Relaxed surfaces of HfPd6Ge (P4/mmm)

Miller indices refer to the conventional cell with roughly a = 3.9 Å, c = 7.8 Å. A slab's termination, or an adsorbate's site, needn't be the most stable one. Unless it was free, the lattice is the bulk crystal's, which may come from another functional.

A (001) slab (1 Ge, 1 Hf and 6 Pd atoms), relaxed in RPBE with the first 4 atoms held:
8
Lattice="4.0134 0 0 0 4.0134 0 0 0 21.018" pbc="T T F"
Pd 2.007 0 9.483
Pd 0 2.007 9.483
Hf 0 0 11.5
Pd 2.007 2.007 11.5
Pd 2.007 2.007 7.464
Ge 0 0 7.741
Pd 2.007 0 13.416
Pd 0 2.007 13.416

A (001) slab (1 Ge, 1 Hf and 6 Pd atoms), relaxed in RPBE with the first 4 atoms held:
8
Lattice="4.0134 0 0 0 4.0134 0 0 0 21.018" pbc="T T F"
Pd 2.007 2.007 6.214
Ge 0 0 6.49
Pd 2.007 0 8.233
Pd 0 2.007 8.233
Pd 2.007 2.007 10.231
Hf 0 0 10.414
Pd 2.007 0 12.245
Pd 0 2.007 12.245

A (001) slab (1 Ge, 1 Hf and 6 Pd atoms), relaxed in RPBE with the first 4 atoms held:
8
Lattice="4.0134 0 0 0 4.0134 0 0 0 21.018" pbc="T T F"
Pd 2.007 0 6.352
Pd 0 2.007 6.352
Hf 0 0 8.268
Pd 2.007 2.007 8.268
Pd 2.007 0 10.359
Pd 0 2.007 10.359
Ge 0 0 12.076
Pd 2.007 2.007 12.372

A (001) slab with H added as an adsorbate (2 Ge, 1 H, 2 Hf and 12 Pd atoms), relaxed in RPBE with the first 8 atoms held:
17
Lattice="4.0134 4.0134 0 -4.0134 4.0134 0 0 0 21.018" pbc="T T F"
Pd -2.007 2.007 6.214
Pd 2.007 2.007 6.214
Ge 0 0 6.49
Ge 0 4.013 6.49
Pd 0 2.007 8.233
Pd -2.007 4.013 8.233
Pd 2.007 4.013 8.233
Pd 0 6.02 8.233
Pd 2.007 2.007 10.194
Pd -2.006 2.007 10.25
Hf 0 0 10.366
Hf 0 4.014 10.366
Pd 0.007 2.007 12.244
Pd -2.006 4.022 12.244
Pd 2.007 4.005 12.244
Pd -0.005 6.02 12.244
H 2.001 2.007 12.633

A (001) slab with H added as an adsorbate (2 Ge, 1 H, 2 Hf and 12 Pd atoms), relaxed in RPBE with the first 8 atoms held:
17
Lattice="4.0134 4.0134 0 -4.0134 4.0134 0 0 0 21.018" pbc="T T F"
Pd -2.007 2.007 6.214
Pd 2.007 2.007 6.214
Ge 0 0 6.49
Ge 0 4.013 6.49
Pd 0 2.007 8.233
Pd -2.007 4.013 8.233
Pd 2.007 4.013 8.233
Pd 0 6.02 8.233
Pd -2.007 2.007 10.225
Pd 2.007 2.007 10.225
Hf 0 0 10.401
Hf 0 4.013 10.407
Pd 0 2.008 12.273
Pd -2.005 4.013 12.273
Pd 2.005 4.013 12.273
Pd 0 6.018 12.273
H 0 4.013 12.651

A (001) slab with S added as an adsorbate (2 Ge, 2 Hf, 12 Pd and 1 S atoms), relaxed in RPBE with the first 8 atoms held:
17
Lattice="4.0134 4.0134 0 -4.0134 4.0134 0 0 0 21.018" pbc="T T F"
Pd -2.007 2.007 6.214
Pd 2.007 2.007 6.214
Ge 0 0 6.49
Ge 0 4.013 6.49
Pd 0 2.007 8.233
Pd -2.007 4.013 8.233
Pd 2.007 4.013 8.233
Pd 0 6.02 8.233
Pd 2.007 2.007 10.158
Pd -2.007 2.007 10.26
Hf 0 0 10.401
Hf 0 4.013 10.401
Pd -0.007 2.007 12.292
Pd -2.007 4.006 12.292
Pd 2.007 4.021 12.292
Pd 0.007 6.02 12.292
S 2.007 2.007 13.623
